Relaxed structures from a DFT study of C on O's site next to a vacancy of O in HfZrO4 (Pc); polar orthorhombic phase, Hf and Zr in alternate (001) planes, on the O site with 1 Hf and 2 Zr at a mean 2.11 Å and the O site with 2 Hf and 2 Zr at a mean 2.19 Å

They can include metastable forms, forms that only their symmetry keeps from distorting, and reference structures, such as a clean host or a free molecule. Many lattices were held, and may come from another functional. Learned potentials proposed many of the starting structures, and made any amorphous part.

A supercell with the defect (1 C, 24 Hf, 94 O and 24 Zr atoms, charge -1, net moment 1 μB), relaxed in HSE06:
143
Lattice="-5.2731 -10.1022 5.0861 -5.25 5.0511 -10.1482 5.2808 -5.0511 -10.1641" pbc="T T T"
Zr -0.135 -1.177 -17.762
O -1.399 -4.865 -16.474
O -1.387 0.184 -16.483
O -0.697 -2.193 -15.945
Hf -2.443 -6.223 -15.225
Hf 0.201 -3.872 -15.226
Hf -2.43 -1.171 -15.224
O -3.834 -5.236 -13.97
O -1.179 -4.878 -13.975
O -1.141 0.174 -13.96
O -3.729 -0.145 -13.939
O -4.595 -2.868 -13.459
O -4.547 -7.926 -13.42
O -1.917 -7.227 -13.426
O 0.722 -2.871 -13.428
O -1.918 -2.182 -13.425
Zr -2.773 -8.92 -12.687
Zr -0.125 -6.257 -12.708
Zr -5.414 -6.242 -12.686
Zr -2.789 -3.862 -12.702
Zr 2.5 -3.877 -12.7
Zr -0.127 -1.184 -12.686
Zr -2.747 1.208 -12.665
O -4.021 -10.286 -11.402
O -1.379 -9.925 -11.42
O -4.041 -5.223 -11.425
O 1.233 -5.238 -11.425
O -1.406 -4.866 -11.443
O 3.863 -4.862 -11.412
O -3.986 -0.135 -11.371
O -1.376 0.19 -11.402
O -3.334 -7.907 -10.882
O -5.953 -7.254 -10.864
O -0.7 -7.251 -10.894
O 1.922 -2.857 -10.891
O -3.361 -2.829 -10.9
O -6.024 -2.24 -10.897
O -0.714 -2.2 -10.881
O -3.335 2.218 -10.857
Hf 0.231 -8.922 -10.169
Hf -2.433 -6.224 -10.178
Hf 2.824 -6.244 -10.155
Hf -5.086 -3.877 -10.159
Hf 0.191 -3.881 -10.173
Hf -2.422 -11.272 -10.141
Hf -5.056 -8.928 -10.136
Hf -2.43 -1.16 -10.149
Hf -5.073 1.192 -10.111
O -3.79 -10.271 -8.875
O -1.162 -9.926 -8.894
O -3.82 -5.231 -8.917
O 1.441 -5.236 -8.895
O -6.447 -4.867 -8.883
O -1.19 -4.876 -8.942
O 4.075 -4.866 -8.887
O -3.806 -0.175 -8.868
O -1.176 0.179 -8.872
O -6.437 0.175 -8.832
O 0.716 -7.932 -8.354
O -1.926 -7.228 -8.388
O -4.562 -2.858 -8.38
O 0.705 -2.885 -8.37
O -1.921 -2.178 -8.365
O -1.913 -12.287 -8.349
O -4.543 -7.918 -8.339
O -7.165 -7.226 -8.347
O 3.35 -7.229 -8.341
O -7.187 -2.182 -8.332
O -4.542 2.184 -8.313
Zr -2.794 -3.857 -7.651
Zr -0.143 -11.284 -7.611
Zr -2.76 -8.897 -7.584
Zr 2.487 -8.919 -7.612
Zr -5.408 -6.232 -7.616
Zr -0.146 -6.235 -7.642
Zr -8.047 -3.867 -7.601
Zr 2.466 -3.864 -7.597
Zr -5.409 -1.185 -7.582
Zr -0.162 -1.223 -7.589
Zr -2.77 1.18 -7.587
O -4.042 -5.2 -6.376
O -1.408 -4.864 -6.44
O -4.038 -10.297 -6.321
O 1.221 -10.277 -6.342
O -1.412 -9.953 -6.337
O 1.216 -5.263 -6.321
O -9.301 -5.223 -6.321
O -6.671 -4.872 -6.332
O -4.046 -0.172 -6.32
O -1.413 0.161 -6.317
O -0.773 -7.298 -5.892
O -0.717 -12.302 -5.786
O -3.346 -7.944 -5.77
O 1.912 -7.905 -5.794
O -5.974 -7.241 -5.792
O -8.621 -2.853 -5.786
O -3.368 -2.846 -5.832
O 1.932 -2.849 -5.829
O -5.997 -2.195 -5.789
O -0.725 -2.223 -5.786
O -3.338 2.2 -5.78
Hf -2.446 -6.133 -5.161
Hf 0.176 -13.985 -5.073
Hf -2.456 -11.291 -5.077
Hf -5.063 -8.921 -5.06
Hf 0.164 -8.899 -5.086
Hf -7.713 -6.216 -5.061
Hf -5.09 -3.876 -5.069
Hf 0.123 -3.959 -5
Hf -2.437 -1.213 -5.046
O -3.944 -5.3 -3.858
O -3.845 -10.322 -3.798
O -1.235 -9.877 -3.802
O -9.104 -5.239 -3.796
C -1.259 -5.055 -3.777
O -6.501 -4.85 -3.806
O -3.826 -0.178 -3.809
O -1.19 0.182 -3.803
O -1.929 -12.277 -3.271
O -4.493 -7.927 -3.256
O -7.168 -7.24 -3.272
O -4.542 -2.879 -3.304
O 0.736 -2.848 -3.26
O -1.925 -2.166 -3.24
Zr -2.73 -3.979 -2.588
Zr -2.82 -9.003 -2.507
Zr -5.422 -6.23 -2.547
Zr -0.084 -6.18 -2.483
Zr -0.159 -1.197 -2.526
O -4.058 -10.285 -1.252
O -1.425 -9.959 -1.25
O -4.015 -5.258 -1.271
O -1.378 -4.843 -1.145
O -3.355 -7.922 -0.717
O -5.985 -7.258 -0.718
O -3.344 -2.861 -0.674
O -0.699 -2.169 -0.683
Hf -2.463 -11.309 0.015
Hf -5.091 -8.922 0.021
Hf -2.447 -6.237 0.012
O -3.828 -10.28 1.267
O -3.826 -5.236 1.267
O -4.567 -7.922 1.811
